Relaxed surfaces of Cd2GeO4 (Pnma)

Miller indices refer to the conventional cell with roughly a = 11.1 Å, b = 6.6 Å, c = 5.2 Å. A slab's termination, or an adsorbate's site, needn't be the most stable one. Unless it was free, the lattice is the bulk crystal's, which may come from another functional.

A (301) slab (32 Cd, 16 Ge and 64 O atoms), relaxed in r2SCAN:
112
Lattice="6.5963 0 0 0 19.2407 0 0 0 26.3784" pbc="T T F"
O 1.649 17.91 7.297
O 1.649 14.824 7.365
O 0.278 8.471 8.041
O 3.02 8.471 8.041
O 3.467 11.695 8.012
O 6.428 11.695 8.012
Cd 1.649 10.472 8.149
Ge 1.649 16.427 8.14
Ge 1.649 7.486 8.209
O 4.947 5.677 8.252
Cd 1.649 0.492 8.423
O 4.947 2.639 8.473
Cd 0.084 13.874 8.628
Cd 3.214 13.874 8.628
Cd 3.409 4.315 8.704
Cd 6.485 4.315 8.704
O 1.649 5.844 8.672
Ge 4.947 11.435 8.927
O 1.649 2.718 9.026
Cd 4.947 7.713 8.962
O 0.218 16.163 9.235
O 3.08 16.163 9.235
Cd 4.947 17.377 9.31
O 3.596 0.109 9.382
O 6.298 0.109 9.382
Ge 4.947 1.255 9.486
O 4.947 13.042 9.814
O 4.947 10.036 9.994
O 1.649 13.541 10.288
O 1.649 10.563 10.397
Ge 1.649 3.034 10.805
O 0.277 4.13 11.004
O 3.021 4.13 11.004
O 3.529 7.32 11.003
O 6.365 7.32 11.003
Cd 1.649 15.694 11.171
O 4.947 1.585 11.254
Cd 1.649 6.059 11.27
Ge 1.649 12.119 11.288
Cd 3.314 9.618 11.588
Cd 6.58 9.618 11.588
O 4.947 17.667 11.59
Cd 3.321 0.062 11.742
Cd 6.573 0.062 11.742
O 1.649 1.616 11.817
Cd 4.947 3.647 12.133
Ge 4.947 7.121 12.052
Cd 4.947 13.132 12.104
O 1.649 17.742 12.09
O 0.239 11.898 12.332
O 3.059 11.898 12.332
O 3.558 15.124 12.322
O 6.336 15.124 12.322
Ge 4.947 16.201 12.526
O 4.947 8.707 12.893
O 4.947 5.755 13.139
O 1.649 9.237 13.24
O 1.649 6.285 13.485
Ge 1.649 18.032 13.852
O 3.537 3.094 14.047
O 6.357 3.094 14.047
O 0.26 19.109 14.056
O 3.038 19.109 14.056
Cd 1.649 11.345 14.246
Cd 1.649 1.86 14.274
Ge 1.649 7.871 14.326
O 4.947 16.491 14.289
O 4.947 13.376 14.561
Cd 0.023 14.93 14.636
Cd 3.275 14.93 14.636
Cd 0.016 5.374 14.791
Cd 3.282 5.374 14.791
O 1.649 16.566 14.788
Ge 4.947 2.873 15.091
Cd 4.947 8.933 15.108
O 1.649 13.407 15.124
Cd 4.947 18.538 15.208
O 0.231 7.672 15.375
O 3.067 7.672 15.375
O 3.575 10.862 15.375
O 6.32 10.862 15.375
Ge 4.947 11.958 15.574
O 4.947 4.429 15.981
O 4.947 1.452 16.09
O 1.649 4.956 16.385
O 1.649 1.95 16.565
Ge 1.649 13.737 16.892
O 0.298 14.883 16.997
O 3 14.883 16.997
Cd 1.649 16.856 17.069
O 3.516 18.07 17.144
O 6.378 18.07 17.144
Cd 1.649 7.279 17.416
O 4.947 12.275 17.353
Ge 1.649 3.557 17.452
O 4.947 9.148 17.707
Cd 0.111 10.677 17.675
Cd 3.187 10.677 17.675
Cd 3.383 1.118 17.75
Cd 6.512 1.118 17.75
O 1.649 12.353 17.906
Cd 4.947 14.5 17.955
O 1.649 9.316 18.126
Cd 4.947 4.52 18.229
Ge 4.947 7.507 18.169
Ge 4.947 17.806 18.239
O 3.576 6.521 18.337
O 6.318 6.521 18.337
O 0.169 3.297 18.366
O 3.13 3.297 18.366
O 4.947 0.168 19.014
O 4.947 16.323 19.082

A (121) slab (32 Cd, 16 Ge and 64 O atoms), relaxed in r2SCAN:
112
Lattice="12.3493 0 0 4.413 11.5214 0 0 0 25.0755" pbc="T T F"
O 4.422 4.376 7.32
O 8.458 0.425 7.487
O 11.297 1.601 7.505
O 4.796 1.464 7.629
O 13.326 8.343 8.008
O 7.378 9.144 8.042
O 10.395 9.526 8.125
Cd 8.791 10.919 8.098
Ge 9.868 1.072 8.314
Cd 6.925 1.744 8.339
Ge 4.251 2.99 8.336
Cd 6.073 5.305 8.328
Cd 9.209 7.837 8.412
Cd 3.126 8.023 8.425
Cd 13.073 2.069 8.471
Ge 12.789 6.797 8.506
O 4.475 9.804 8.464
O 14.186 5.855 8.706
O 11.156 6.37 8.769
O 5.218 7.237 8.875
Ge 5.913 8.913 8.93
Cd 12.296 10.191 8.915
O 8.158 5.798 8.96
O 9.069 2.526 9.096
O 2.692 2.741 9.182
Cd 10.231 4.321 9.302
O 5.653 3.318 9.469
O 14.376 11.479 9.716
O 12.21 3.63 10.016
O 6.902 0.434 10.239
O 8.454 11.202 10.301
O 0.539 1.001 10.522
Cd 1.919 4.664 10.604
Cd 16.226 10.544 10.567
Ge 8.228 6.128 10.719
O 15.272 8.35 10.743
O 5.971 9.129 10.707
O 8.848 7.785 10.756
O 12.397 9.05 11.027
Cd 2.699 1.336 11.123
Cd 8.825 1.373 11.1
Ge 5.474 0.212 11.195
Cd 4.843 7.215 11.22
Cd 10.957 7.282 11.236
O 9.654 5.259 11.303
Ge 12.276 2.456 11.35
O 6.723 5.855 11.548
O 13.123 6.471 11.542
Ge 13.787 8.139 11.619
Cd 5.763 3.676 11.698
O 3.813 5.105 11.705
Cd 7.87 9.506 11.829
O 4.804 1.684 11.97
O 10.76 2.225 12.162
O 1.376 2.987 12.22
O 7.721 2.936 12.514
O 9.931 10.61 12.561
O 16.276 10.559 12.855
O 6.892 11.321 12.914
O 8.435 0.341 13.106
Cd 9.782 4.04 13.246
O 13.838 8.441 13.37
Cd 11.889 9.869 13.377
Ge 3.865 5.406 13.456
O 4.529 7.074 13.533
O 10.929 7.691 13.527
Ge 5.376 11.09 13.725
Cd 6.694 6.264 13.839
O 7.997 8.287 13.772
Ge 7.765 1.812 13.881
Cd 12.809 6.331 13.856
Cd 4.414 0.651 13.975
Cd 10.54 0.688 13.953
O 5.255 4.495 14.049
O 2.38 5.196 14.333
O 8.804 5.76 14.32
O 11.681 4.416 14.369
Ge 9.424 7.418 14.357
Cd 1.426 3.002 14.509
Cd 15.733 8.881 14.471
O 12.7 1.023 14.554
O 6.337 1.59 14.837
O 9.198 2.343 14.774
O 5.442 9.915 15.059
O 3.276 2.067 15.36
O 11.999 10.228 15.607
Cd 7.421 9.224 15.774
O 14.959 10.805 15.893
O 8.583 11.02 15.979
Ge 11.739 4.633 16.146
O 9.493 7.748 16.115
Cd 5.356 3.355 16.16
O 12.434 6.309 16.201
O 6.496 7.176 16.306
O 3.466 7.69 16.369
O 13.177 3.742 16.612
Ge 4.863 6.749 16.569
Cd 4.578 11.477 16.604
Cd 6.314 0.28 16.737
Cd 2.177 5.522 16.651
Cd 8.443 5.709 16.664
Cd 11.579 8.24 16.748
Ge 13.401 10.555 16.74
Ge 3.371 0.952 16.761
Cd 8.861 2.627 16.978
O 7.257 4.02 16.95
O 10.274 4.402 17.034
O 4.326 5.203 17.067
O 8.443 0.561 17.447
O 1.942 0.423 17.571
O 4.781 1.6 17.588
O 13.229 9.169 17.756

A (201) slab (24 Cd, 12 Ge and 48 O atoms), relaxed in r2SCAN with the first 36 atoms held:
84
Lattice="6.5963 0 0 0 15.2958 0 0 0 26.3921" pbc="T T F"
Cd 4.947 3.618 11.013
O 1.649 9.385 11.005
O 1.649 1.617 11.133
Cd 0 0 11.289
Cd 3.298 0 11.289
O 4.947 13.679 11.444
O 4.947 5.911 11.572
Cd 1.649 11.678 11.564
O 1.649 6.513 11.732
O 1.649 13.88 12.033
Ge 1.649 8.213 12.294
Ge 4.947 12.472 12.701
O 3.555 11.381 12.774
O 6.339 11.381 12.774
O 3.555 3.519 13.004
O 6.339 3.519 13.004
Cd 4.947 9.401 13.009
Cd 0 5.866 13.196
Cd 3.298 5.866 13.196
Cd 1.649 2.332 13.383
O 0.257 8.214 13.388
O 3.041 8.214 13.388
O 0.257 0.352 13.618
O 3.041 0.352 13.618
Ge 1.649 14.556 13.691
Ge 4.947 3.52 14.098
O 4.947 13.149 14.359
O 4.947 5.22 14.66
Cd 4.947 0.055 14.828
O 1.649 5.822 14.82
O 1.649 13.35 14.948
Cd 0 11.733 15.104
Cd 3.298 11.733 15.104
O 4.947 10.116 15.259
O 4.947 2.348 15.387
Cd 1.649 8.115 15.379
O 1.649 4.79 7.226
O 1.649 13.022 7.237
Cd 0.054 3.488 7.504
Cd 3.244 3.488 7.504
O 4.947 2.128 7.642
O 1.649 10.049 7.969
Cd 1.649 15.01 7.961
O 1.649 1.919 8.26
Ge 1.65 11.769 8.405
Ge 4.947 0.835 8.869
O 3.622 14.966 8.921
O 6.272 14.966 8.921
O 6.401 7.103 9.249
O 3.493 7.106 9.251
Cd 4.949 12.967 9.267
Cd 1.65 5.869 9.408
Cd 0.074 9.35 9.371
Cd 3.228 9.353 9.374
O 0.218 11.779 9.518
O 3.086 11.776 9.514
O 0.245 3.836 9.793
O 3.053 3.837 9.793
Ge 1.649 2.775 9.855
Ge 4.948 7.069 10.235
O 4.947 1.416 10.552
O 4.951 8.829 10.753
O 1.738 2.921 15.658
O 1.68 10.419 15.913
Ge 1.729 4.686 16.177
O 3.509 7.701 16.397
Ge 4.703 8.94 16.587
O 0 0.014 16.807
O 3.739 0.028 16.839
Cd 5.032 5.969 16.759
O 6.173 8.041 16.811
Cd 6.594 2.435 16.988
Cd 3.491 2.423 17.097
O 3.209 4.64 17.132
O 0.234 4.668 17.109
Cd 1.843 14.238 17.08
O 3.002 12.426 17.382
Ge 2.164 10.869 17.593
O 3.848 10.043 17.883
Ge 5.18 15.238 17.932
Cd 5.239 11.825 18.368
O 5.131 1.634 18.46
O 0.718 11.018 18.503
O 5.343 13.855 18.932
